Relaxed structures from a DFT study of Ca on Ir's site at the coherent twin boundary on (111) in Ir (Fm-3m)

They can include metastable forms and reference structures, such as a clean host or a free molecule. Learned potentials proposed many of the starting structures, and made any amorphous part.

A guest at one site (CaIr191), relaxed in r2SCAN:
192
Lattice="8.1569 -4.7094 0 0 9.4187 0 0 0 35.5277" pbc="T T T"
Ir 5.438 -3.14 2.206
Ir 1.36 -0.784 2.201
Ir 4.078 -0.784 2.201
Ir 6.799 -0.786 2.212
Ir 0.001 1.569 2.201
Ir 2.719 1.57 2.214
Ir 5.437 1.569 2.201
Ir 1.36 3.924 2.201
Ir 4.077 3.924 2.201
Ir 6.796 3.924 2.212
Ir 0 6.279 2.206
Ir 2.719 6.281 2.212
Ir 6.802 -3.92 4.432
Ir 5.431 -1.568 4.432
Ir 8.138 -1.559 4.403
Ir 1.359 0.785 4.432
Ir 4.078 0.785 4.432
Ir 6.793 0.79 4.432
Ir 2.719 3.14 4.432
Ir 5.456 3.15 4.403
Ir 1.357 5.488 4.432
Ir 4.08 5.488 4.432
Ir 2.719 7.828 4.403
Ir 0.006 7.85 4.432
Ir 6.797 -2.354 6.639
Ir 2.719 -0.03 6.61
Ir 8.156 0 6.639
Ir 1.334 2.37 6.61
Ir 4.104 2.37 6.61
Ir 6.798 2.356 6.639
Ir 5.439 4.709 6.639
Ir 1.36 7.063 6.639
Ir 4.078 7.063 6.639
Ir 0.017 0.01 6.658
Ir 5.421 0.01 6.658
Ir 2.719 4.689 6.658
Ir 5.438 -3.14 8.878
Ir 8.104 -3.138 8.878
Ir 4.104 -0.831 8.878
Ir 6.795 -0.784 8.878
Ca 2.719 1.57 8.878
Ir 5.49 1.571 8.878
Ir 6.799 3.926 8.878
Ir 1.332 3.969 8.878
Ir 4.106 3.969 8.878
Ir 0 6.279 8.878
Ir 2.719 6.277 8.878
Ir 1.334 8.588 8.878
Ir 6.797 -2.354 11.118
Ir 0.017 0.01 11.099
Ir 2.719 -0.03 11.147
Ir 5.421 0.01 11.099
Ir 8.156 0 11.118
Ir 1.334 2.37 11.147
Ir 4.104 2.37 11.147
Ir 6.798 2.356 11.118
Ir 2.719 4.689 11.099
Ir 5.439 4.709 11.118
Ir 1.36 7.063 11.118
Ir 4.078 7.063 11.118
Ir 6.802 -3.92 13.325
Ir 5.431 -1.568 13.325
Ir 1.359 0.785 13.324
Ir 4.078 0.785 13.324
Ir 6.793 0.79 13.325
Ir 2.719 3.14 13.324
Ir 1.357 5.488 13.325
Ir 4.08 5.488 13.325
Ir 0.006 7.85 13.325
Ir 8.138 -1.559 13.354
Ir 5.456 3.15 13.354
Ir 2.719 7.828 13.354
Ir 6.799 -0.786 15.545
Ir 2.719 1.57 15.543
Ir 6.796 3.924 15.545
Ir 2.719 6.281 15.545
Ir 5.438 -3.14 15.55
Ir 1.36 -0.784 15.555
Ir 4.078 -0.784 15.555
Ir 0.001 1.569 15.555
Ir 5.437 1.569 15.555
Ir 1.36 3.924 15.555
Ir 4.077 3.924 15.555
Ir 0 6.279 15.55
Ir 6.796 -2.354 17.771
Ir 2.719 0.001 17.768
Ir 5.439 -0.001 17.767
Ir 8.155 0.001 17.771
Ir 1.36 2.354 17.768
Ir 4.078 2.354 17.768
Ir 6.799 2.356 17.771
Ir 2.719 4.711 17.767
Ir 5.439 4.71 17.771
Ir 8.156 4.709 17.767
Ir 1.359 7.062 17.771
Ir 4.078 7.062 17.771
Ir 6.797 -3.924 19.986
Ir 2.719 -1.569 19.987
Ir 5.438 -1.57 19.986
Ir 1.361 0.786 19.989
Ir 4.077 0.786 19.989
Ir 6.797 0.785 19.986
Ir 0 3.139 19.987
Ir 2.719 3.138 19.989
Ir 5.438 3.139 19.987
Ir 1.359 5.494 19.986
Ir 4.079 5.494 19.986
Ir 0 7.849 19.986
Ir 5.438 -3.14 22.209
Ir 1.359 -0.785 22.209
Ir 4.078 -0.785 22.209
Ir 6.797 -0.785 22.207
Ir 0 1.57 22.209
Ir 2.719 1.57 22.209
Ir 5.438 1.57 22.209
Ir 1.359 3.925 22.209
Ir 4.079 3.925 22.209
Ir 6.798 3.925 22.207
Ir 0 6.279 22.209
Ir 2.719 6.278 22.207
Ir 4.078 -2.355 24.415
Ir 6.797 -2.354 24.415
Ir 2.719 0 24.415
Ir 5.439 -0.001 24.415
Ir 1.36 2.354 24.415
Ir 4.078 2.354 24.415
Ir 6.797 2.355 24.415
Ir 0 4.709 24.415
Ir 2.719 4.71 24.415
Ir 5.438 4.709 24.415
Ir 8.156 4.709 24.415
Ir 1.36 7.064 24.415
Ir 6.797 -3.924 26.642
Ir 2.719 -1.57 26.642
Ir 5.438 -1.57 26.642
Ir 1.36 0.785 26.642
Ir 4.078 0.785 26.642
Ir 6.798 0.785 26.642
Ir 0 3.139 26.642
Ir 2.719 3.139 26.642
Ir 5.438 3.139 26.642
Ir 1.359 5.494 26.642
Ir 4.079 5.494 26.642
Ir 0 7.849 26.642
Ir 4.078 -2.355 28.869
Ir 6.797 -2.354 28.869
Ir 2.719 0 28.87
Ir 5.439 -0.001 28.869
Ir 1.36 2.354 28.87
Ir 4.078 2.354 28.87
Ir 6.797 2.355 28.869
Ir 0 4.709 28.869
Ir 2.719 4.71 28.869
Ir 5.438 4.709 28.869
Ir 8.156 4.709 28.869
Ir 1.36 7.064 28.869
Ir 5.438 -3.14 31.075
Ir 1.359 -0.785 31.076
Ir 4.078 -0.785 31.076
Ir 6.797 -0.785 31.078
Ir 0 1.57 31.076
Ir 2.719 1.57 31.075
Ir 5.438 1.57 31.076
Ir 1.359 3.925 31.076
Ir 4.079 3.925 31.076
Ir 6.798 3.925 31.078
Ir 0 6.279 31.075
Ir 2.719 6.278 31.078
Ir 6.797 -3.924 33.298
Ir 2.719 -1.569 33.297
Ir 5.438 -1.57 33.298
Ir 1.361 0.786 33.296
Ir 4.077 0.786 33.296
Ir 6.797 0.785 33.298
Ir 0 3.139 33.297
Ir 2.719 3.138 33.296
Ir 5.438 3.139 33.297
Ir 1.359 5.494 33.298
Ir 4.079 5.494 33.298
Ir 0 7.849 33.298
Ir 6.796 -2.354 35.514
Ir 2.719 0.001 35.516
Ir 5.439 -0.001 35.517
Ir 8.155 0.001 35.514
Ir 1.36 2.354 35.516
Ir 4.078 2.354 35.516
Ir 6.799 2.356 35.514
Ir 2.719 4.711 35.517
Ir 5.439 4.71 35.514
Ir 8.156 4.709 35.517
Ir 1.359 7.062 35.514
Ir 4.078 7.062 35.514

A guest at one site (CaIr191), relaxed in r2SCAN:
192
Lattice="8.1569 -4.7094 0 0 9.4187 0 0 0 35.5277" pbc="T T T"
Ir 5.424 -3.132 2.182
Ir 1.36 -0.785 2.206
Ir 4.075 -0.781 2.208
Ir 6.795 -0.79 2.208
Ir 0 1.57 2.206
Ir 2.733 1.578 2.182
Ir 5.443 1.571 2.208
Ir 1.361 3.919 2.208
Ir 4.082 3.929 2.208
Ir 6.797 3.924 2.206
Ir 0 6.263 2.182
Ir 2.714 6.28 2.208
Ir 6.771 -3.909 4.389
Ir 2.704 -1.561 4.449
Ir 5.435 -1.57 4.43
Ir 1.386 0.8 4.389
Ir 4.08 0.787 4.43
Ir 6.799 0.783 4.43
Ir 0 3.122 4.449
Ir 2.722 3.14 4.43
Ir 5.453 3.148 4.449
Ir 1.358 5.492 4.43
Ir 4.077 5.497 4.43
Ir 0 7.818 4.389
Ir 4.078 -2.355 6.649
Ir 6.776 -2.32 6.649
Ir 2.76 0.001 6.649
Ir 5.438 0 6.643
Ir 6.778 2.319 6.649
Ir 1.381 2.389 6.649
Ir 4.079 2.355 6.649
Ir 0 4.709 6.649
Ir 2.719 4.709 6.643
Ir 5.397 4.711 6.649
Ir 1.379 7.028 6.649
Ca 0 0 6.686
Ir 5.455 -3.149 8.872
Ir 1.405 -0.811 8.936
Ir 4.082 -0.78 8.884
Ir 6.792 -0.784 8.884
Ir 0 1.623 8.936
Ir 2.702 1.56 8.872
Ir 5.44 1.564 8.884
Ir 1.365 3.925 8.884
Ir 4.075 3.929 8.884
Ir 6.752 3.898 8.936
Ir 0 6.299 8.872
Ir 2.717 6.274 8.884
Ir 4.08 -2.355 11.117
Ir 6.789 -2.353 11.128
Ir 0 0 11.095
Ir 2.725 0.006 11.128
Ir 5.438 0 11.12
Ir 6.8 2.346 11.128
Ir 1.368 2.357 11.128
Ir 4.077 2.354 11.117
Ir 0 4.711 11.117
Ir 2.719 4.709 11.12
Ir 5.432 4.716 11.128
Ir 1.357 7.056 11.128
Ir 6.798 -3.925 13.325
Ir 2.721 -1.571 13.33
Ir 5.436 -1.569 13.329
Ir 1.358 0.784 13.325
Ir 4.08 0.786 13.329
Ir 6.798 0.783 13.329
Ir 0 3.141 13.33
Ir 2.721 3.14 13.329
Ir 5.436 3.139 13.33
Ir 1.359 5.493 13.329
Ir 4.077 5.496 13.329
Ir 0 7.85 13.325
Ir 5.437 -3.139 15.55
Ir 1.359 -0.785 15.547
Ir 0 1.569 15.547
Ir 2.719 1.57 15.55
Ir 6.798 3.925 15.547
Ir 0 6.279 15.55
Ir 4.078 -0.784 15.55
Ir 6.797 -0.786 15.55
Ir 5.439 1.57 15.55
Ir 1.36 3.924 15.55
Ir 4.079 3.926 15.55
Ir 2.718 6.279 15.55
Ir 4.079 -2.355 17.766
Ir 6.798 -2.355 17.768
Ir 0 0 17.767
Ir 2.718 0 17.768
Ir 5.438 0 17.767
Ir 1.359 2.354 17.768
Ir 4.078 2.354 17.766
Ir 6.798 2.355 17.768
Ir 0 4.71 17.766
Ir 2.719 4.709 17.767
Ir 5.439 4.709 17.768
Ir 1.359 7.065 17.768
Ir 6.797 -3.924 19.985
Ir 2.719 -1.57 19.985
Ir 5.438 -1.57 19.985
Ir 1.359 0.785 19.985
Ir 4.079 0.785 19.985
Ir 6.797 0.785 19.985
Ir 0 3.14 19.985
Ir 2.719 3.14 19.985
Ir 5.438 3.139 19.985
Ir 1.36 5.494 19.985
Ir 4.078 5.494 19.985
Ir 0 7.849 19.985
Ir 5.438 -3.14 22.206
Ir 1.359 -0.785 22.207
Ir 4.079 -0.785 22.206
Ir 6.797 -0.785 22.206
Ir 0 1.569 22.207
Ir 2.719 1.57 22.206
Ir 5.438 1.57 22.206
Ir 1.359 3.925 22.206
Ir 4.078 3.924 22.206
Ir 6.798 3.925 22.207
Ir 0 6.279 22.206
Ir 2.719 6.279 22.206
Ir 4.078 -2.355 24.413
Ir 6.797 -2.354 24.413
Ir 0 0 24.413
Ir 2.719 0 24.413
Ir 5.438 0 24.414
Ir 1.36 2.355 24.413
Ir 4.078 2.355 24.413
Ir 6.797 2.354 24.413
Ir 0 4.709 24.413
Ir 2.719 4.709 24.414
Ir 5.438 4.709 24.413
Ir 1.36 7.064 24.413
Ir 6.798 -3.925 26.64
Ir 2.719 -1.57 26.64
Ir 5.438 -1.57 26.64
Ir 1.359 0.785 26.64
Ir 4.078 0.785 26.64
Ir 6.798 0.785 26.64
Ir 0 3.14 26.64
Ir 2.719 3.139 26.64
Ir 5.437 3.139 26.64
Ir 1.359 5.494 26.64
Ir 4.079 5.494 26.64
Ir 0 7.85 26.64
Ir 4.078 -2.354 28.868
Ir 6.797 -2.354 28.866
Ir 0 0 28.867
Ir 2.72 0 28.866
Ir 5.438 0 28.866
Ir 1.36 2.355 28.866
Ir 4.079 2.355 28.868
Ir 6.797 2.354 28.866
Ir 0 4.709 28.868
Ir 2.719 4.709 28.866
Ir 5.437 4.709 28.866
Ir 1.36 7.064 28.866
Ir 5.438 -3.14 31.073
Ir 1.358 -0.784 31.071
Ir 4.078 -0.785 31.075
Ir 6.797 -0.785 31.075
Ir 0 1.568 31.071
Ir 2.719 1.57 31.073
Ir 5.438 1.57 31.075
Ir 1.36 3.924 31.075
Ir 4.079 3.925 31.075
Ir 6.799 3.925 31.071
Ir 0 6.28 31.073
Ir 2.719 6.279 31.075
Ir 6.798 -3.925 33.295
Ir 2.719 -1.57 33.295
Ir 5.437 -1.569 33.294
Ir 1.359 0.785 33.295
Ir 4.08 0.786 33.294
Ir 6.798 0.784 33.294
Ir 0 3.14 33.295
Ir 2.72 3.14 33.294
Ir 5.438 3.139 33.295
Ir 1.359 5.493 33.294
Ir 4.077 5.495 33.294
Ir 0 7.849 33.295
Ir 4.08 -2.355 35.519
Ir 6.798 -2.354 35.508
Ir 0 0 35.518
Ir 2.719 -0.001 35.508
Ir 5.438 0 35.514
Ir 1.359 2.355 35.508
Ir 4.077 2.354 35.519
Ir 6.797 2.355 35.508
Ir 0 4.711 35.519
Ir 2.719 4.709 35.514
Ir 5.438 4.708 35.508
Ir 1.36 7.065 35.508

A guest at one site (CaIr191), relaxed in r2SCAN:
192
Lattice="8.1569 -4.7094 0 0 9.4187 0 0 0 35.5277" pbc="T T T"
Ir 5.437 -3.138 2.21
Ir 8.128 -3.123 2.159
Ir 4.064 -0.776 2.225
Ir 6.796 -0.785 2.21
Ir 2.748 1.586 2.159
Ir 5.439 1.571 2.21
Ir 1.359 3.907 2.225
Ir 4.08 3.924 2.21
Ir 6.812 3.933 2.225
Ir 0.001 6.278 2.21
Ir 2.718 6.278 2.21
Ir 1.359 8.601 2.159
Ir 5.437 -1.569 4.441
Ir 8.135 -1.534 4.441
Ca 1.359 0.785 4.426
Ir 4.12 0.786 4.441
Ir 6.797 0.785 4.441
Ir 5.439 3.14 4.441
Ir 8.137 3.103 4.441
Ir 2.741 3.175 4.441
Ir 1.359 5.493 4.441
Ir 4.078 5.494 4.441
Ir 6.755 5.495 4.441
Ir 2.739 7.812 4.441
Ir 6.812 -2.363 6.641
Ir 4.064 2.346 6.641
Ir 1.359 7.08 6.641
Ir 4.081 -2.354 6.656
Ir 2.74 -0.012 6.704
Ir 5.439 -0.002 6.656
Ir 1.359 2.379 6.704
Ir 6.795 2.355 6.656
Ir 0.001 4.711 6.656
Ir 2.718 4.711 6.656
Ir 5.437 4.707 6.656
Ir 8.136 4.697 6.704
Ir 8.152 -3.137 8.893
Ir 4.091 -0.792 8.918
Ir 6.803 -0.784 8.885
Ir 2.724 1.573 8.893
Ir 5.435 1.564 8.885
Ir 8.153 1.575 8.885
Ir 1.359 3.939 8.918
Ir 4.072 3.925 8.885
Ir 6.785 3.917 8.918
Ir 2.723 6.284 8.885
Ir 5.44 6.273 8.885
Ir 1.359 8.628 8.893
Ir 4.081 -2.355 11.12
Ir 6.797 -2.355 11.118
Ir -0.001 0 11.12
Ir 2.72 0 11.12
Ir 5.44 -0.002 11.12
Ir 1.359 2.355 11.12
Ir 4.078 2.355 11.118
Ir 6.794 2.354 11.12
Ir 0.001 4.712 11.12
Ir 2.718 4.712 11.12
Ir 5.436 4.707 11.12
Ir 1.359 7.064 11.118
Ir 6.797 -3.924 13.327
Ir 2.719 -1.57 13.327
Ir 5.438 -1.57 13.327
Ir 1.359 0.785 13.325
Ir 4.079 0.785 13.327
Ir 6.797 0.785 13.325
Ir -0.001 3.14 13.327
Ir 2.72 3.14 13.327
Ir 5.438 3.14 13.327
Ir 1.359 5.494 13.327
Ir 4.078 5.494 13.325
Ir 0 7.848 13.327
Ir 5.439 -3.139 15.548
Ir 1.359 -0.785 15.547
Ir 4.079 -0.785 15.548
Ir 6.798 -0.786 15.548
Ir 0 1.57 15.547
Ir 2.719 1.57 15.547
Ir 5.437 1.57 15.548
Ir 1.359 3.925 15.548
Ir 4.078 3.923 15.548
Ir 6.797 3.924 15.548
Ir 0.001 6.28 15.548
Ir 2.718 6.28 15.548
Ir 4.079 -2.355 17.765
Ir 6.797 -2.355 17.765
Ir 0 0 17.765
Ir 2.719 0 17.765
Ir 5.438 0 17.765
Ir 1.359 2.355 17.765
Ir 4.078 2.355 17.765
Ir 6.797 2.355 17.765
Ir 0 4.71 17.765
Ir 2.719 4.71 17.765
Ir 5.438 4.709 17.765
Ir 1.359 7.064 17.765
Ir 6.798 -3.924 19.983
Ir 2.719 -1.57 19.983
Ir 5.438 -1.57 19.984
Ir 1.359 0.785 19.984
Ir 4.078 0.785 19.983
Ir 6.797 0.785 19.983
Ir 0 3.139 19.983
Ir 2.719 3.139 19.983
Ir 5.438 3.14 19.984
Ir 1.359 5.494 19.984
Ir 4.078 5.494 19.983
Ir 0 7.849 19.983
Ir 5.438 -3.14 22.204
Ir 1.359 -0.785 22.204
Ir 4.079 -0.785 22.204
Ir 6.797 -0.785 22.204
Ir 0 1.57 22.204
Ir 2.719 1.57 22.204
Ir 5.438 1.57 22.204
Ir 1.359 3.925 22.204
Ir 4.079 3.925 22.204
Ir 6.797 3.924 22.204
Ir 0 6.279 22.204
Ir 2.719 6.279 22.204
Ir 4.079 -2.355 24.411
Ir 6.797 -2.354 24.41
Ir 0 0 24.41
Ir 2.719 0 24.41
Ir 5.438 0 24.411
Ir 1.359 2.354 24.41
Ir 4.079 2.355 24.41
Ir 6.797 2.355 24.411
Ir 0 4.709 24.411
Ir 2.719 4.709 24.411
Ir 5.438 4.709 24.411
Ir 1.359 7.063 24.41
Ir 6.797 -3.924 26.637
Ir 2.719 -1.57 26.637
Ir 5.438 -1.57 26.64
Ir 1.359 0.785 26.638
Ir 4.079 0.785 26.637
Ir 6.797 0.785 26.637
Ir 0 3.14 26.637
Ir 2.719 3.14 26.637
Ir 5.438 3.14 26.64
Ir 1.359 5.494 26.64
Ir 4.078 5.494 26.637
Ir 0 7.849 26.637
Ir 4.078 -2.354 28.865
Ir 6.798 -2.355 28.864
Ir 0.001 0.001 28.862
Ir 2.718 0.001 28.862
Ir 5.438 0 28.865
Ir 1.359 2.353 28.862
Ir 4.078 2.355 28.864
Ir 6.797 2.355 28.865
Ir 0 4.709 28.865
Ir 2.719 4.709 28.865
Ir 5.438 4.709 28.865
Ir 1.359 7.064 28.864
Ir 5.436 -3.139 31.07
Ir 1.359 -0.785 31.071
Ir 4.078 -0.785 31.072
Ir 6.796 -0.784 31.07
Ir 0 1.57 31.071
Ir 2.719 1.57 31.071
Ir 5.439 1.571 31.07
Ir 1.359 3.924 31.072
Ir 4.08 3.925 31.07
Ir 6.797 3.924 31.072
Ir 0 6.277 31.07
Ir 2.719 6.277 31.07
Ir 6.797 -3.925 33.287
Ir 2.719 -1.569 33.287
Ir 5.439 -1.57 33.298
Ir 1.359 0.785 33.297
Ir 4.078 0.784 33.287
Ir 6.797 0.785 33.295
Ir 0.001 3.14 33.287
Ir 2.718 3.14 33.287
Ir 5.437 3.139 33.298
Ir 1.359 5.495 33.298
Ir 4.078 5.494 33.295
Ir -0.001 7.849 33.287
Ir 6.781 -2.345 35.487
Ir 2.72 -0.001 35.512
Ir 5.435 0.004 35.517
Ir 8.155 -0.005 35.517
Ir 1.359 2.356 35.512
Ir 4.095 2.364 35.487
Ir 6.802 2.355 35.517
Ir 2.721 4.705 35.517
Ir 5.441 4.713 35.517
Ir 8.156 4.709 35.512
Ir 1.359 7.045 35.487
Ir 4.073 7.065 35.517

A guest at one site (CaIr191), relaxed in r2SCAN:
192
Lattice="8.1569 -4.7094 0 0 9.4187 0 0 0 35.5277" pbc="T T T"
Ir 0.015 0.009 0.006
Ir 5.423 0.009 0.006
Ir 2.719 4.692 0.006
Ir 5.438 -3.14 2.217
Ir 8.113 -3.14 2.217
Ir 4.101 -0.822 2.217
Ir 6.798 -0.785 2.217
Ca 2.719 1.57 2.217
Ir 5.481 1.569 2.217
Ir 6.797 3.924 2.217
Ir 1.338 3.962 2.217
Ir 4.1 3.962 2.217
Ir 0 6.279 2.217
Ir 2.719 6.28 2.217
Ir 1.337 8.597 2.217
Ir 2.719 -1.553 4.432
Ir 5.439 -1.569 4.449
Ir 6.798 0.783 4.449
Ir 0.015 3.131 4.432
Ir 5.423 3.131 4.432
Ir 8.155 3.14 4.449
Ir 1.361 5.495 4.449
Ir 4.077 5.495 4.449
Ir 6.797 5.493 4.449
Ir 1.331 0.769 4.495
Ir 4.107 0.769 4.495
Ir 2.719 3.172 4.495
Ir 6.801 -2.359 6.656
Ir 4.08 -2.35 6.656
Ir 2.719 -0.001 6.662
Ir 5.456 -0.01 6.686
Ir 1.359 2.355 6.662
Ir 4.079 2.355 6.662
Ir 6.794 2.351 6.656
Ir 0.005 4.708 6.656
Ir 2.719 4.73 6.686
Ir 5.433 4.708 6.656
Ir 8.139 4.699 6.686
Ir 1.358 7.069 6.656
Ir 5.438 -3.14 8.888
Ir 1.359 -0.785 8.895
Ir 4.079 -0.785 8.895
Ir 6.795 -0.784 8.884
Ir 0 1.57 8.895
Ir 2.719 1.57 8.883
Ir 5.438 1.57 8.895
Ir 1.359 3.925 8.895
Ir 4.078 3.925 8.895
Ir 6.799 3.926 8.884
Ir 0 6.279 8.888
Ir 2.719 6.277 8.884
Ir 6.796 -2.353 11.116
Ir 0 0 11.12
Ir 2.719 0 11.117
Ir 5.438 0 11.12
Ir 8.155 0 11.116
Ir 1.36 2.355 11.117
Ir 4.078 2.355 11.117
Ir 6.798 2.356 11.116
Ir 2.719 4.709 11.12
Ir 5.44 4.709 11.116
Ir 1.36 7.062 11.116
Ir 4.077 7.062 11.116
Ir 6.797 -3.925 13.325
Ir 2.719 -1.57 13.323
Ir 5.438 -1.57 13.325
Ir 1.359 0.785 13.324
Ir 4.079 0.785 13.324
Ir 6.798 0.785 13.325
Ir 0 3.14 13.323
Ir 2.719 3.14 13.324
Ir 5.438 3.14 13.323
Ir 1.36 5.495 13.325
Ir 4.078 5.495 13.325
Ir 0 7.849 13.325
Ir 5.438 -3.14 15.546
Ir 1.36 -0.785 15.545
Ir 4.078 -0.785 15.545
Ir 6.797 -0.785 15.543
Ir 0 1.57 15.545
Ir 2.719 1.57 15.544
Ir 5.438 1.57 15.545
Ir 1.359 3.924 15.545
Ir 4.079 3.924 15.545
Ir 6.798 3.925 15.543
Ir 0 6.279 15.546
Ir 2.719 6.279 15.543
Ir 4.078 -2.355 17.763
Ir 6.798 -2.354 17.763
Ir 0 0 17.763
Ir 2.719 0 17.763
Ir 5.438 0 17.763
Ir 1.36 2.355 17.763
Ir 4.078 2.355 17.763
Ir 6.797 2.355 17.763
Ir 0 4.709 17.763
Ir 2.719 4.709 17.763
Ir 5.438 4.709 17.763
Ir 1.36 7.064 17.763
Ir 6.797 -3.925 19.981
Ir 2.719 -1.57 19.981
Ir 5.438 -1.57 19.981
Ir 1.359 0.785 19.98
Ir 4.078 0.785 19.98
Ir 6.798 0.784 19.981
Ir 0 3.14 19.981
Ir 2.719 3.14 19.98
Ir 5.438 3.14 19.981
Ir 1.36 5.495 19.981
Ir 4.078 5.495 19.981
Ir -0.001 7.849 19.981
Ir 5.438 -3.14 22.202
Ir 1.36 -0.785 22.202
Ir 4.078 -0.785 22.202
Ir 6.797 -0.785 22.202
Ir 0 1.57 22.202
Ir 2.719 1.57 22.201
Ir 5.438 1.57 22.202
Ir 1.359 3.924 22.202
Ir 4.079 3.924 22.202
Ir 6.797 3.924 22.202
Ir 0 6.279 22.202
Ir 2.719 6.279 22.202
Ir 4.078 -2.355 24.408
Ir 6.797 -2.355 24.408
Ir 0 0 24.409
Ir 2.719 0 24.407
Ir 5.438 0 24.409
Ir 1.36 2.355 24.407
Ir 4.078 2.355 24.407
Ir 6.798 2.355 24.408
Ir 0 4.709 24.408
Ir 2.719 4.71 24.409
Ir 5.438 4.709 24.408
Ir 1.36 7.064 24.408
Ir 6.797 -3.924 26.636
Ir 2.719 -1.569 26.635
Ir 5.438 -1.57 26.636
Ir 1.36 0.785 26.633
Ir 4.078 0.785 26.633
Ir 6.797 0.785 26.636
Ir 0.001 3.139 26.635
Ir 2.719 3.139 26.633
Ir 5.437 3.139 26.635
Ir 1.359 5.494 26.636
Ir 4.079 5.494 26.636
Ir 0 7.849 26.636
Ir 6.796 -2.354 28.861
Ir 2.719 0 28.862
Ir 5.439 -0.001 28.863
Ir 8.155 0.001 28.861
Ir 1.36 2.354 28.862
Ir 4.078 2.354 28.862
Ir 6.799 2.356 28.861
Ir 2.719 4.711 28.863
Ir 5.439 4.71 28.861
Ir 8.156 4.709 28.863
Ir 1.36 7.062 28.861
Ir 4.078 7.062 28.861
Ir 5.438 -3.14 31.07
Ir 1.359 -0.784 31.064
Ir 4.079 -0.784 31.064
Ir 6.799 -0.786 31.075
Ir 0 1.569 31.064
Ir 2.719 1.57 31.074
Ir 5.438 1.569 31.064
Ir 1.36 3.925 31.064
Ir 4.078 3.925 31.064
Ir 6.796 3.924 31.075
Ir 0 6.279 31.07
Ir 2.719 6.281 31.075
Ir 6.801 -3.92 33.296
Ir 5.433 -1.569 33.296
Ir 8.142 -1.561 33.267
Ir 1.358 0.784 33.292
Ir 4.08 0.784 33.292
Ir 6.794 0.789 33.296
Ir 2.719 3.141 33.292
Ir 5.453 3.148 33.267
Ir 1.357 5.489 33.296
Ir 4.08 5.489 33.296
Ir 0.005 7.85 33.296
Ir 2.719 7.831 33.267
Ir 6.797 -2.353 35.516
Ir 2.719 -0.032 35.47
Ir 8.155 0 35.516
Ir 1.332 2.371 35.47
Ir 4.106 2.371 35.47
Ir 6.798 2.356 35.516
Ir 5.44 4.709 35.516
Ir 1.361 7.062 35.516
Ir 4.077 7.062 35.516
